Relaxed structures from a DFT study of interstitial H in amorphous In-Zn oxide (In:Zn = 1:3)

They can include metastable forms and reference structures, such as a clean host or a free molecule. Learned potentials proposed many of the starting structures, and made any amorphous part.

A periodic cell (HIn18O81Zn54, charge +1), relaxed in HSE06:
154
Lattice="12.4634 0 0 0 12.4634 0 0 0 12.4634" pbc="T T T"
O 10.535 3.407 0.2
Zn 7.596 10.874 0.195
O 3.324 3.683 0.316
O 10.023 6.886 0.418
Zn 7.887 7.508 0.457
Zn 4.315 2.025 0.803
Zn 11.157 5.142 0.781
Zn 4.023 5.457 0.774
In 10.54 8.979 0.913
O 6.191 11.918 0.966
O 0.742 1.837 1.08
Zn 7.096 4.398 1.061
Zn 1.577 3.705 1.209
Zn 3.096 8.294 1.184
O 5.004 8.842 1.249
Zn 0.779 10.362 1.211
O 0.113 8.35 1.267
Zn 10.054 12.036 1.27
Zn 9.135 2.712 1.365
In 4.373 11.039 1.405
O 3.271 0.476 1.516
O 2.514 6.495 1.526
O 8.958 10.34 1.508
O 5.786 2.655 1.83
O 5.636 5.586 1.922
O 2.514 10.006 1.905
O 8.814 0.948 2.042
Zn 6.774 0.974 1.98
O 11.622 11.026 1.989
O 7.794 7.576 2.365
O 8.517 4.24 2.502
O 11.36 5.708 2.648
In 5.763 7.568 2.829
In 9.318 6.217 2.891
Zn 0.311 1.595 2.99
O 10.219 8.293 2.958
Zn 5.299 4.05 3.095
O 1.218 3.404 3.151
In 12.175 7.756 3.416
Zn 3.006 0.475 3.51
Zn 2.867 6.459 3.508
In 8.557 9.46 3.53
O 4.126 11.312 3.652
O 11.083 1.066 3.92
Zn 0.107 4.799 3.872
O 3.857 8.144 3.918
O 6.493 9.531 3.921
O 6.734 0.607 3.982
In 11.631 11.382 4.045
In 8.864 0.652 4.138
O 3.816 4.894 4.11
In 2.653 9.873 4.077
O 1.152 0.194 4.186
O 0.525 9.59 4.225
O 1.141 6.471 4.333
Zn 5.904 11.346 4.449
Zn 2.604 3.474 4.517
O 9.448 11.155 4.461
Zn 8.121 3.853 4.554
O 3.628 1.786 4.817
O 6.219 3.726 4.806
O 8.852 5.649 4.893
O 6.109 6.845 4.867
Zn 5.663 1.876 4.996
Zn 5.372 8.643 5.308
O 11.354 7.267 5.377
O 8.948 2.269 5.468
Zn 10.892 2.267 5.484
O 11.684 4.055 5.453
Zn 5.154 5.291 5.519
Zn 10.535 5.528 5.807
O 8.648 8.71 5.816
Zn 7.735 6.929 5.926
Zn 0.634 0.472 6.075
Zn 0.667 6.993 6.213
O 2.459 10.014 6.24
O 11.846 11.417 6.2
Zn 0.503 9.85 6.26
O 6.299 11.25 6.346
O 2.096 3.607 6.431
In 8.114 10.464 6.902
O 5.343 1.746 6.951
In 3.211 1.877 6.975
O 11.956 1.744 7.121
Zn 0.219 3.557 7.072
In 10.338 8.164 7.074
O 4.898 8.521 7.107
Zn 3.002 8.486 7.443
O 4.774 5.271 7.453
O 2.054 6.817 7.53
O 12.362 8.519 7.47
Zn 5.629 -0.001 7.686
O 1.849 0.46 7.66
Zn 8.595 1.913 7.694
O 10.354 6.118 7.654
O 8.797 12.451 7.668
O 7.713 3.588 7.803
Zn 10.706 11.681 7.787
O 7.48 6.629 7.858
Zn 2.586 11.143 7.937
In 2.665 4.902 8.1
Zn 5.628 6.969 8.124
O 9.834 9.912 8.122
In 5.697 3.475 8.182
Zn 8.704 5.153 8.331
Zn 5.36 9.737 8.594
O 3.61 3.013 8.68
O 0.494 4.449 8.738
O 4.338 11.416 8.712
O 7.218 10.183 8.863
Zn 0.302 1.207 8.97
H 8.33 7.371 9.056
O 2.1 9.579 9.064
Zn 11.513 5.701 9.219
Zn 0.725 8.215 9.169
Zn 7.663 12.083 9.359
O 11.497 12.264 9.462
O 6.168 0.765 9.664
O 9.025 7.629 9.72
O 4.849 8.056 9.663
O 8.892 1.931 9.816
O 9.851 4.879 9.98
O 2.779 5.081 10.228
In 8.973 9.624 10.175
O 5.749 3.708 10.293
O 0.007 6.98 10.378
Zn 3.439 6.855 10.524
Zn 4.675 12.264 10.528
Zn 9.894 0.501 10.551
Zn 1.033 4.103 10.621
O 0.763 2.073 10.716
Zn 7.002 2.144 10.739
Zn 3.777 3.253 10.687
Zn 2.52 10.007 10.919
O 8.551 11.539 10.989
Zn 9.321 3.41 11.057
Zn 6.143 5.341 11.102
Zn 9.378 6.341 11.126
Zn 11.82 11.241 11.144
O 3.757 1.323 11.381
O 10.741 9.667 11.419
In 5.378 8.682 11.619
O 4.292 10.598 11.607
O 2.473 8.17 11.686
O 4.878 6.552 11.83
O 7.419 9.03 11.812
O 1.218 11.249 11.859
O 7.672 5.785 12.075
O 10.929 0.323 12.172
In 1.935 0.743 12.228
Zn 11.808 2.045 12.196
O 7.796 2.939 12.295
In 0.858 6.972 12.314
O 0.509 4.896 12.418

A periodic cell (HIn18O81Zn54, charge +1), relaxed in r2SCAN:
154
Lattice="12.4634 0 0 0 12.4634 0 0 0 12.4634" pbc="T T T"
Zn 7.577 10.876 0.024
O 7.449 3.032 0.161
O 10.346 3.555 0.214
O 10.17 7.054 0.227
Zn 8.112 7.463 0.174
O 3.265 3.681 0.344
Zn 4.206 1.995 0.814
Zn 11.099 5.204 0.794
Zn 3.942 5.414 0.873
In 10.569 9.133 0.913
O 6.166 11.889 0.875
O 0.602 1.943 1.082
Zn 7.004 4.718 1.081
Zn 3.074 8.253 1.178
O 4.946 8.882 1.181
Zn 0.78 10.437 1.204
Zn 10.024 12.133 1.203
Zn 1.549 3.747 1.287
O 0.104 8.441 1.324
In 4.321 11.045 1.346
Zn 8.999 2.786 1.394
O 8.942 10.446 1.419
O 3.126 0.43 1.514
O 2.415 6.495 1.582
Zn 6.687 0.941 1.936
O 2.488 9.98 1.866
O 11.589 11.098 1.947
O 8.725 0.979 1.951
O 5.536 5.602 2.01
O 7.805 7.527 2.125
O 5.387 2.326 2.225
O 8.475 4.368 2.464
O 11.393 5.769 2.646
In 5.787 7.647 2.779
In 9.326 6.306 2.898
O 10.208 8.353 2.927
Zn 0.291 1.669 2.996
Zn 5.191 3.995 3.09
O 1.293 3.397 3.227
In 8.545 9.507 3.418
Zn 3.038 0.514 3.545
In 12.171 7.79 3.463
Zn 2.879 6.458 3.582
O 4.09 11.311 3.597
O 6.505 9.508 3.668
O 11.019 1.085 3.851
Zn 0.178 4.816 3.906
O 3.864 8.158 3.933
O 6.741 0.534 3.994
In 8.848 0.651 4.014
In 11.676 11.45 4.024
In 2.637 9.86 4.08
O 1.152 0.283 4.157
O 3.756 4.838 4.152
O 0.499 9.645 4.222
Zn 5.884 11.303 4.289
Zn 8.073 3.95 4.401
O 1.145 6.504 4.405
O 9.359 11.162 4.543
Zn 2.67 3.319 4.701
O 6.216 3.752 4.779
O 8.842 5.695 4.862
O 6.079 6.934 4.876
Zn 5.663 1.877 4.95
O 3.677 1.598 5.101
O 8.848 2.332 5.283
Zn 10.799 2.269 5.443
O 11.604 4.037 5.381
O 11.339 7.324 5.412
Zn 5.468 8.767 5.387
Zn 5.166 5.31 5.456
Zn 10.536 5.564 5.762
Zn 7.752 6.993 5.845
O 8.702 8.7 5.8
Zn 0.752 0.565 6.06
O 6.197 10.645 6.079
O 11.893 11.524 6.135
Zn 0.624 6.983 6.286
Zn 0.402 9.872 6.282
O 2.386 10 6.264
O 1.946 3.686 6.408
In 8.238 10.618 6.624
O 5.86 1.762 6.948
Zn 7.912 1.871 6.983
Zn 0.155 3.479 6.995
O 11.815 1.671 7.061
In 10.288 8.197 7.215
O 4.8 8.559 7.248
In 3.795 1.195 7.327
O 4.732 5.189 7.382
Zn 2.91 8.452 7.427
O 8.609 0.138 7.532
O 12.34 8.54 7.533
O 10.38 6.064 7.616
Zn 10.683 12.116 7.601
O 1.769 0.475 7.734
O 7.417 6.658 7.742
O 1.963 6.774 7.698
Zn 5.382 10.397 7.843
O 9.963 10.251 7.886
O 7.865 3.547 8.02
In 2.658 4.731 8.022
Zn 5.453 6.876 7.96
Zn 2.38 11.098 8.014
In 5.775 3.483 8.24
Zn 8.692 5.289 8.382
O 4.188 11.798 8.451
O 3.727 2.843 8.614
O 7.204 10.169 8.641
O 0.45 4.222 8.771
Zn 0.306 1.29 8.954
Zn 11.499 5.423 9.1
Zn 7.442 8.196 9.082
O 2.107 9.508 9.097
Zn 0.754 8.068 9.174
Zn 7.417 12.159 9.161
H 8.6 2.738 9.318
O 11.313 0.016 9.442
O 9.368 8.072 9.387
O 5.781 7.474 9.828
O 6.168 0.876 9.933
In 9.428 10.057 9.951
O 9.8 5.204 10.057
O 8.779 2.398 10.236
O 2.74 4.903 10.162
O 5.713 3.884 10.329
O 12.288 6.941 10.407
Zn 4.639 12.295 10.438
Zn 9.753 0.77 10.512
Zn 3.828 3.204 10.652
Zn 0.999 4.033 10.676
Zn 10.241 7.018 10.744
O 0.681 2.056 10.761
Zn 3.17 6.59 10.808
O 8.505 11.701 10.802
Zn 6.063 5.711 10.859
Zn 2.446 10.006 10.94
Zn 6.802 2.242 11.047
Zn 11.845 11.528 11.126
O 3.7 1.336 11.389
Zn 8.888 4.142 11.383
O 10.931 9.836 11.412
O 4.276 10.559 11.436
O 2.336 8.124 11.642
In 5.397 8.677 11.574
O 7.472 9.044 11.674
O 1.202 11.305 11.843
O 7.654 5.717 11.959
O 4.684 6.595 11.96
O 10.825 0.484 12.127
In 1.837 0.831 12.246
Zn 11.659 2.233 12.205
O 0.469 4.887 12.435
In 0.713 6.99 12.422

A periodic cell (HIn18O81Zn54, charge +1), relaxed in HSE06:
154
Lattice="12.4634 0 0 0 12.4634 0 0 0 12.4634" pbc="T T T"
Zn 7.572 10.849 0.012
O 7.473 3.05 0.131
O 10.356 3.553 0.225
O 10.167 7.071 0.224
Zn 8.106 7.46 0.184
O 3.262 3.684 0.366
Zn 4.198 2.007 0.833
Zn 11.097 5.204 0.809
Zn 3.948 5.418 0.886
In 10.58 9.124 0.907
O 6.165 11.85 0.9
O 0.621 1.94 1.085
Zn 7.026 4.728 1.077
Zn 3.064 8.25 1.18
O 4.935 8.865 1.191
Zn 0.78 10.438 1.211
Zn 10.026 12.132 1.208
Zn 1.546 3.759 1.294
O 0.099 8.431 1.322
Zn 8.988 2.786 1.391
O 8.959 10.431 1.392
In 4.318 11.03 1.357
O 3.144 0.423 1.514
O 2.418 6.494 1.585
O 2.489 9.977 1.872
Zn 6.684 0.91 1.953
O 8.727 0.977 1.967
O 5.549 5.606 2.011
O 11.592 11.103 1.957
O 7.807 7.512 2.131
O 5.423 2.336 2.206
O 8.48 4.372 2.471
O 11.366 5.78 2.657
In 5.798 7.647 2.783
In 9.315 6.309 2.917
O 10.2 8.358 2.922
Zn 0.293 1.677 3
Zn 5.211 3.998 3.089
O 1.275 3.411 3.236
In 8.552 9.528 3.381
In 12.152 7.796 3.468
Zn 3.037 0.493 3.562
Zn 2.873 6.455 3.579
O 6.529 9.503 3.645
O 4.082 11.291 3.607
O 11.017 1.084 3.855
Zn 0.162 4.828 3.919
O 3.865 8.161 3.94
O 6.742 0.524 4.007
In 8.846 0.645 4.02
In 11.679 11.462 4.02
O 3.762 4.838 4.14
In 2.631 9.844 4.079
O 1.149 0.287 4.155
O 0.497 9.647 4.206
Zn 5.89 11.285 4.279
Zn 8.072 3.948 4.405
O 1.135 6.524 4.392
O 9.358 11.16 4.516
Zn 2.667 3.333 4.71
O 6.215 3.751 4.785
O 8.828 5.7 4.866
O 6.081 6.943 4.878
Zn 5.663 1.877 4.957
O 3.67 1.604 5.115
O 8.843 2.317 5.28
Zn 10.796 2.277 5.438
O 11.582 4.049 5.389
Zn 5.162 5.316 5.446
O 11.339 7.325 5.41
Zn 5.446 8.759 5.382
Zn 10.519 5.578 5.766
O 8.716 8.701 5.834
Zn 7.75 7.005 5.859
Zn 0.75 0.559 6.063
O 6.204 10.616 6.061
O 11.886 11.525 6.121
Zn 0.626 6.978 6.279
Zn 0.388 9.87 6.263
O 2.37 9.998 6.255
O 1.921 3.781 6.388
In 8.229 10.597 6.638
O 5.859 1.766 6.956
Zn 7.912 1.863 6.99
Zn 0.152 3.491 6.993
O 11.827 1.682 7.051
In 10.289 8.195 7.218
O 4.779 8.555 7.246
In 3.811 1.188 7.332
O 4.732 5.201 7.38
Zn 2.893 8.464 7.437
O 8.607 0.118 7.519
O 12.332 8.541 7.519
O 10.375 6.079 7.62
Zn 10.677 12.113 7.594
O 1.784 0.484 7.726
O 1.956 6.781 7.708
O 7.42 6.675 7.761
Zn 5.378 10.386 7.823
O 9.969 10.246 7.885
O 7.857 3.548 8.019
In 2.659 4.744 8.018
Zn 5.464 6.89 7.962
Zn 2.39 11.104 8
In 5.772 3.503 8.211
Zn 8.687 5.294 8.383
O 4.195 11.802 8.436
O 3.731 2.851 8.576
O 7.192 10.167 8.624
O 0.435 4.217 8.779
Zn 0.31 1.29 8.954
Zn 11.492 5.426 9.098
Zn 7.439 8.217 9.126
O 2.087 9.529 9.1
Zn 0.742 8.077 9.163
Zn 7.422 12.123 9.169
H 8.604 2.736 9.305
O 11.32 0.01 9.437
O 9.368 8.092 9.408
O 5.763 7.477 9.836
In 9.507 10.066 9.94
O 6.188 0.831 9.969
O 2.739 4.889 10.15
O 9.796 5.201 10.055
O 8.79 2.388 10.212
O 5.713 3.88 10.298
O 12.284 6.95 10.406
Zn 4.639 12.286 10.448
Zn 9.753 0.757 10.507
Zn 3.838 3.188 10.62
Zn 0.999 4.03 10.676
Zn 10.237 7.008 10.743
O 0.689 2.051 10.771
Zn 3.173 6.571 10.809
O 8.534 11.663 10.788
Zn 6.065 5.707 10.859
Zn 2.441 9.999 10.946
Zn 6.815 2.254 11.015
Zn 11.862 11.553 11.145
O 3.696 1.34 11.386
Zn 8.902 4.131 11.384
O 10.965 9.849 11.422
O 4.271 10.537 11.441
O 2.325 8.106 11.634
In 5.377 8.659 11.589
O 7.43 9.022 11.683
O 7.655 5.723 11.95
O 1.216 11.325 11.857
O 4.68 6.585 11.957
O 10.817 0.492 12.128
Zn 11.671 2.227 12.222
In 1.853 0.84 12.255
O 0.465 4.911 12.438
In 0.703 7 12.411

A periodic cell (HIn18O81Zn54, charge +1), relaxed in r2SCAN:
154
Lattice="12.4634 0 0 0 12.4634 0 0 0 12.4634" pbc="T T T"
O 10.154 6.959 0.215
Zn 8.135 7.229 0.164
Zn 7.606 10.895 0.197
O 10.371 3.471 0.263
O 3.297 3.664 0.311
O 7.099 2.61 0.557
Zn 11.091 5.185 0.765
Zn 3.994 5.424 0.767
Zn 4.136 1.934 0.877
In 10.524 9.035 0.909
O 6.167 11.893 0.97
O 0.632 1.886 1.065
Zn 1.547 3.69 1.218
Zn 7.044 4.487 1.224
Zn 3.123 8.251 1.196
O 5.008 8.834 1.241
Zn 0.78 10.349 1.178
O 0.095 8.352 1.268
Zn 10.084 12.056 1.274
Zn 9.006 2.688 1.382
In 4.321 11.029 1.361
O 3.037 0.33 1.472
O 2.502 6.461 1.55
O 8.944 10.366 1.52
Zn 6.652 1.085 1.897
O 2.489 9.938 1.899
O 8.822 0.894 1.999
O 5.545 5.494 1.992
O 11.605 10.971 1.988
O 7.797 7.398 2.1
O 5.05 2.182 2.514
O 8.499 4.227 2.571
O 11.348 5.729 2.635
In 5.828 7.546 2.791
O 10.174 8.267 2.939
Zn 0.32 1.576 2.972
In 9.289 6.21 2.963
Zn 5.129 3.98 3.145
O 1.253 3.381 3.163
In 12.163 7.773 3.421
Zn 3.032 0.51 3.463
In 8.582 9.469 3.544
Zn 2.894 6.478 3.565
O 4.126 11.315 3.608
Zn 0.147 4.81 3.821
O 6.521 9.447 3.837
O 11.075 1.043 3.888
O 3.891 8.151 3.929
O 6.77 0.56 3.96
In 8.865 0.631 4.064
In 2.655 9.878 4.082
In 11.662 11.379 4.062
O 1.152 0.176 4.172
O 3.775 4.92 4.246
O 1.139 6.481 4.346
O 0.516 9.592 4.259
Zn 5.933 11.302 4.294
Zn 8.055 3.869 4.541
Zn 2.611 3.432 4.564
O 9.424 11.14 4.576
Zn 5.559 1.825 4.842
O 6.184 3.686 4.832
O 3.538 1.697 4.929
O 8.837 5.633 4.946
O 6.147 6.812 4.866
Zn 5.418 8.629 5.316
O 8.968 2.293 5.38
Zn 10.927 2.261 5.428
O 11.735 4.04 5.405
O 11.335 7.305 5.383
Zn 5.203 5.257 5.591
Zn 10.579 5.521 5.743
O 8.641 8.676 5.831
Zn 7.735 6.915 5.988
Zn 0.699 0.469 6.069
Zn 0.637 7.002 6.227
O 6.261 11.08 6.205
O 11.872 11.448 6.218
Zn 0.479 9.845 6.306
O 2.451 9.994 6.261
O 2.161 3.588 6.48
In 8.167 10.545 6.796
O 5.424 1.674 6.933
Zn 0.283 3.523 7.007
O 11.958 1.733 7.08
In 3.249 1.817 7.055
O 4.922 8.444 7.119
In 10.297 8.168 7.174
Zn 8.412 1.948 7.269
Zn 3.024 8.447 7.412
O 4.853 5.197 7.541
O 12.339 8.512 7.519
Zn 5.584 12.323 7.483
O 10.414 6.027 7.588
O 2.009 6.806 7.594
O 8.701 0.132 7.665
O 1.814 0.431 7.732
O 7.756 3.587 7.849
Zn 10.689 11.851 7.751
O 7.543 6.619 7.934
O 9.849 10.094 8.027
Zn 2.567 11.111 7.973
In 2.748 4.88 8.127
Zn 5.674 6.908 8.181
In 5.759 3.305 8.34
Zn 8.773 5.133 8.398
Zn 5.369 9.699 8.589
O 0.605 4.319 8.736
O 4.364 11.412 8.674
O 3.643 2.953 8.761
O 7.192 10.31 8.799
H 8.494 7.389 8.939
Zn 0.252 1.253 8.971
Zn 11.619 5.49 9.029
O 2.147 9.514 9.067
Zn 0.796 8.12 9.153
Zn 7.553 12.238 9.338
O 9.3 7.844 9.356
O 11.339 12.415 9.484
O 4.918 8.037 9.694
O 6.117 0.915 9.796
O 9.966 5.157 10.018
In 8.909 9.764 10.078
O 2.789 5.101 10.27
O 5.734 3.666 10.429
O 12.368 6.966 10.383
O 8.739 2.237 10.452
Zn 4.66 12.291 10.515
Zn 3.519 6.849 10.551
Zn 9.782 0.697 10.662
O 0.677 2.083 10.737
Zn 1.078 4.062 10.663
Zn 3.777 3.211 10.761
Zn 10.372 6.993 10.755
Zn 2.517 9.973 10.926
O 8.478 11.637 10.976
Zn 6.909 2.119 11.142
Zn 11.724 11.259 11.067
Zn 9.136 3.948 11.211
Zn 6.166 5.307 11.17
O 10.693 9.632 11.34
O 3.668 1.285 11.427
In 5.473 8.698 11.643
O 4.295 10.582 11.565
O 2.476 8.123 11.683
O 7.552 8.922 11.73
O 1.138 11.178 11.794
O 4.96 6.548 11.897
O 7.833 5.359 12.062
O 10.957 0.315 12.181
In 1.776 0.71 12.19
Zn 11.664 2.133 12.204
O 0.467 4.867 12.423
In 0.883 6.933 12.37

A periodic cell (HIn18O81Zn54, charge +1), relaxed in HSE06:
154
Lattice="12.4634 0 0 0 12.4634 0 0 0 12.4634" pbc="T T T"
O 10.149 6.963 0.211
Zn 8.131 7.215 0.166
Zn 7.601 10.87 0.211
O 10.379 3.465 0.262
O 3.302 3.661 0.311
O 7.109 2.605 0.541
Zn 11.087 5.182 0.773
Zn 3.999 5.426 0.766
Zn 4.129 1.939 0.895
In 10.523 9.024 0.911
O 6.163 11.871 0.987
O 0.659 1.884 1.063
Zn 1.551 3.7 1.212
Zn 7.058 4.485 1.219
Zn 3.127 8.251 1.188
O 5.014 8.816 1.241
Zn 0.783 10.347 1.187
O 0.084 8.343 1.27
Zn 10.089 12.049 1.28
Zn 9.003 2.685 1.374
In 4.324 11.021 1.37
O 3.054 0.321 1.475
O 2.506 6.463 1.54
O 8.956 10.351 1.516
Zn 6.664 1.074 1.895
O 2.497 9.935 1.901
O 8.831 0.895 2.01
O 5.551 5.494 1.987
O 11.613 10.973 1.995
O 7.793 7.367 2.095
O 5.079 2.19 2.511
O 8.504 4.226 2.573
O 11.321 5.736 2.641
In 5.843 7.545 2.789
O 10.157 8.265 2.94
Zn 0.321 1.591 2.974
In 9.278 6.209 2.969
Zn 5.139 3.987 3.147
O 1.24 3.401 3.161
In 12.141 7.786 3.425
Zn 3.031 0.481 3.479
In 8.598 9.497 3.547
Zn 2.881 6.473 3.552
O 4.126 11.289 3.623
Zn 0.128 4.823 3.821
O 6.548 9.444 3.846
O 11.081 1.059 3.891
O 3.891 8.147 3.921
O 6.782 0.55 3.972
In 8.871 0.631 4.064
In 2.654 9.859 4.077
In 11.669 11.398 4.054
O 1.146 0.184 4.17
O 3.769 4.919 4.234
O 0.519 9.597 4.242
O 1.123 6.501 4.327
Zn 5.939 11.297 4.321
Zn 8.057 3.867 4.539
O 9.467 11.154 4.518
Zn 2.607 3.431 4.556
Zn 5.561 1.828 4.83
O 6.185 3.691 4.835
O 3.536 1.701 4.925
O 8.833 5.64 4.941
O 6.148 6.816 4.86
Zn 5.396 8.609 5.304
O 8.966 2.282 5.382
Zn 10.925 2.276 5.426
O 11.723 4.061 5.412
O 11.331 7.322 5.38
Zn 5.194 5.262 5.575
Zn 10.57 5.545 5.745
O 8.645 8.699 5.858
Zn 7.739 6.931 5.984
Zn 0.689 0.467 6.073
Zn 0.639 7.008 6.214
O 2.443 9.986 6.249
O 6.274 11.111 6.238
O 11.864 11.45 6.212
Zn 0.473 9.851 6.285
O 2.161 3.594 6.477
O 5.408 1.691 6.938
In 8.132 10.519 6.864
In 3.249 1.835 7.043
Zn 0.287 3.525 6.999
O 11.962 1.743 7.078
O 4.913 8.458 7.118
In 10.301 8.181 7.172
Zn 8.407 1.94 7.269
Zn 3.012 8.45 7.416
O 4.838 5.21 7.529
O 12.335 8.519 7.504
Zn 5.588 12.353 7.525
O 10.405 6.059 7.585
O 2.01 6.801 7.577
O 8.692 0.118 7.681
O 1.835 0.443 7.71
Zn 10.68 11.833 7.757
O 7.748 3.579 7.862
O 7.535 6.628 7.931
O 9.839 10.082 8.049
Zn 2.576 11.115 7.955
In 2.737 4.883 8.122
Zn 5.666 6.921 8.165
In 5.747 3.341 8.307
Zn 8.762 5.144 8.39
Zn 5.358 9.701 8.6
O 3.644 2.968 8.739
O 0.595 4.331 8.728
O 4.358 11.408 8.68
O 7.19 10.288 8.834
Zn 0.251 1.253 8.972
Zn 11.612 5.502 9.015
H 8.49 7.396 8.954
Zn 0.774 8.143 9.147
O 2.134 9.526 9.067
O 9.286 7.842 9.379
Zn 7.575 12.218 9.368
O 11.351 12.406 9.482
O 4.913 8.036 9.701
O 6.121 0.874 9.794
O 9.965 5.148 10.002
In 8.913 9.747 10.107
O 2.787 5.097 10.252
O 8.752 2.22 10.446
O 5.737 3.659 10.397
O 12.364 6.977 10.382
Zn 4.658 12.278 10.526
Zn 3.516 6.842 10.557
Zn 9.792 0.68 10.669
O 0.689 2.087 10.739
Zn 3.79 3.191 10.745
Zn 1.077 4.071 10.655
Zn 10.37 6.972 10.754
Zn 2.519 9.969 10.928
O 8.495 11.614 10.993
Zn 6.918 2.121 11.112
Zn 11.732 11.266 11.082
Zn 9.158 3.931 11.2
Zn 6.172 5.292 11.16
O 3.663 1.276 11.428
O 10.695 9.639 11.358
In 5.468 8.682 11.646
O 4.299 10.56 11.578
O 2.462 8.113 11.681
O 7.535 8.909 11.736
O 1.149 11.191 11.804
O 4.966 6.537 11.884
O 7.833 5.349 12.049
O 10.961 0.321 12.189
In 1.79 0.71 12.197
Zn 11.684 2.129 12.215
O 0.464 4.889 12.423
In 0.874 6.943 12.368

A periodic cell (HIn18O81Zn54, charge +1), relaxed in r2SCAN:
154
Lattice="12.4634 0 0 0 12.4634 0 0 0 12.4634" pbc="T T T"
O 10.538 3.36 0.148
O 10.549 6.876 0.172
Zn 7.596 10.902 0.166
O 3.353 3.68 0.288
Zn 7.773 7.565 0.44
Zn 4.331 2.033 0.815
Zn 4.056 5.441 0.787
Zn 11.14 5.04 0.862
In 10.546 9.008 0.931
O 6.181 11.915 0.938
Zn 7.163 4.516 0.957
O 0.748 1.87 1.059
Zn 2.951 8.238 1.144
Zn 1.6 3.775 1.186
O 4.934 8.813 1.218
Zn 0.777 10.412 1.212
Zn 10.035 12.059 1.245
Zn 9.125 2.709 1.344
O 0.147 8.424 1.314
In 4.359 11.013 1.383
O 3.267 0.471 1.497
O 8.938 10.352 1.499
O 2.599 6.432 1.617
O 5.785 2.621 1.876
O 5.712 5.579 1.881
O 2.503 9.992 1.891
Zn 6.761 0.959 1.969
O 8.796 0.955 2.023
O 11.591 11.039 1.968
O 8.64 4.376 2.209
O 7.806 7.559 2.326
O 11.364 5.697 2.699
In 5.738 7.576 2.805
O 10.198 8.248 2.937
Zn 0.318 1.615 2.955
In 9.28 6.156 3.028
O 1.259 3.407 3.127
Zn 5.461 4.076 3.109
In 12.185 7.735 3.401
Zn 2.991 0.476 3.469
Zn 2.912 6.455 3.541
In 8.555 9.452 3.524
O 4.13 11.322 3.628
O 11.069 1.081 3.878
Zn 0.163 4.795 3.872
O 6.482 9.527 3.88
O 6.741 0.598 3.978
O 3.882 8.151 3.973
In 11.625 11.386 4.035
In 8.863 0.675 4.138
O 3.886 4.88 4.082
In 2.657 9.868 4.063
O 1.141 0.201 4.163
O 0.513 9.594 4.219
O 1.176 6.468 4.365
Zn 5.894 11.34 4.429
Zn 2.657 3.474 4.478
O 9.43 11.154 4.493
O 3.622 1.756 4.799
O 6.135 6.839 4.844
Zn 5.626 1.854 4.939
O 6.203 3.714 4.894
O 8.802 5.551 5.023
O 11.325 7.235 5.345
Zn 5.408 8.659 5.307
O 11.724 4.014 5.43
Zn 10.956 2.222 5.476
Zn 8.006 3.82 5.491
Zn 5.127 5.328 5.525
O 9.021 2.143 5.653
Zn 10.58 5.482 5.788
O 8.642 8.683 5.794
Zn 7.708 6.942 5.972
Zn 0.677 0.466 6.061
Zn 0.67 7.009 6.197
Zn 0.52 9.873 6.244
O 2.479 10.024 6.232
O 11.857 11.438 6.191
O 6.292 11.216 6.32
O 2.14 3.617 6.398
O 5.381 1.73 6.92
In 8.144 10.474 6.864
In 3.229 1.862 6.965
Zn 0.269 3.536 7.043
O 11.997 1.727 7.123
In 10.341 8.139 7.077
O 4.935 8.504 7.101
O 4.773 5.282 7.45
Zn 3.04 8.486 7.405
O 12.378 8.515 7.407
O 7.751 3.631 7.573
O 10.346 6.077 7.616
O 2.047 6.84 7.559
O 1.862 0.444 7.664
Zn 8.681 1.883 7.732
Zn 5.641 12.446 7.65
O 8.801 12.408 7.711
Zn 10.729 11.681 7.781
O 7.443 6.612 7.896
Zn 2.594 11.134 7.944
In 5.713 3.468 8.142
In 2.677 4.9 8.099
O 9.866 9.913 8.097
Zn 5.592 6.959 8.188
Zn 8.697 5.176 8.351
Zn 5.363 9.727 8.589
O 3.639 2.994 8.678
O 0.527 4.391 8.727
O 4.361 11.417 8.698
O 7.225 10.158 8.848
Zn 0.328 1.214 8.961
O 2.12 9.575 9.044
Zn 11.513 5.61 9.131
H 8.339 7.389 9.06
Zn 0.822 8.147 9.061
Zn 7.62 12.061 9.348
O 11.496 12.286 9.454
O 9.1 7.651 9.648
O 6.16 0.786 9.661
O 4.766 8.059 9.655
O 8.882 1.977 9.758
O 9.834 4.872 9.936
In 9 9.645 10.148
O 5.806 3.76 10.234
O 2.794 5.053 10.225
O 12.415 6.955 10.188
Zn 9.882 0.537 10.514
Zn 4.66 12.263 10.514
Zn 1.046 4.107 10.641
Zn 3.346 6.836 10.613
O 0.792 2.062 10.698
Zn 6.969 2.14 10.749
Zn 3.807 3.273 10.686
Zn 2.463 9.971 10.921
Zn 9.309 3.438 11.045
Zn 6.201 5.405 11.033
O 8.552 11.566 10.975
Zn 9.531 6.412 11.084
Zn 11.817 11.256 11.129
O 3.802 1.341 11.373
O 10.76 9.67 11.414
In 5.34 8.696 11.592
O 4.241 10.598 11.584
O 2.288 8.122 11.681
O 4.892 6.543 11.815
O 7.403 9.067 11.773
O 1.208 11.258 11.852
O 7.771 5.91 11.965
O 10.908 0.328 12.144
In 1.954 0.763 12.205
Zn 11.826 2.033 12.155
In 0.45 7.049 12.193
O 7.769 2.982 12.252
O 0.511 4.915 12.399
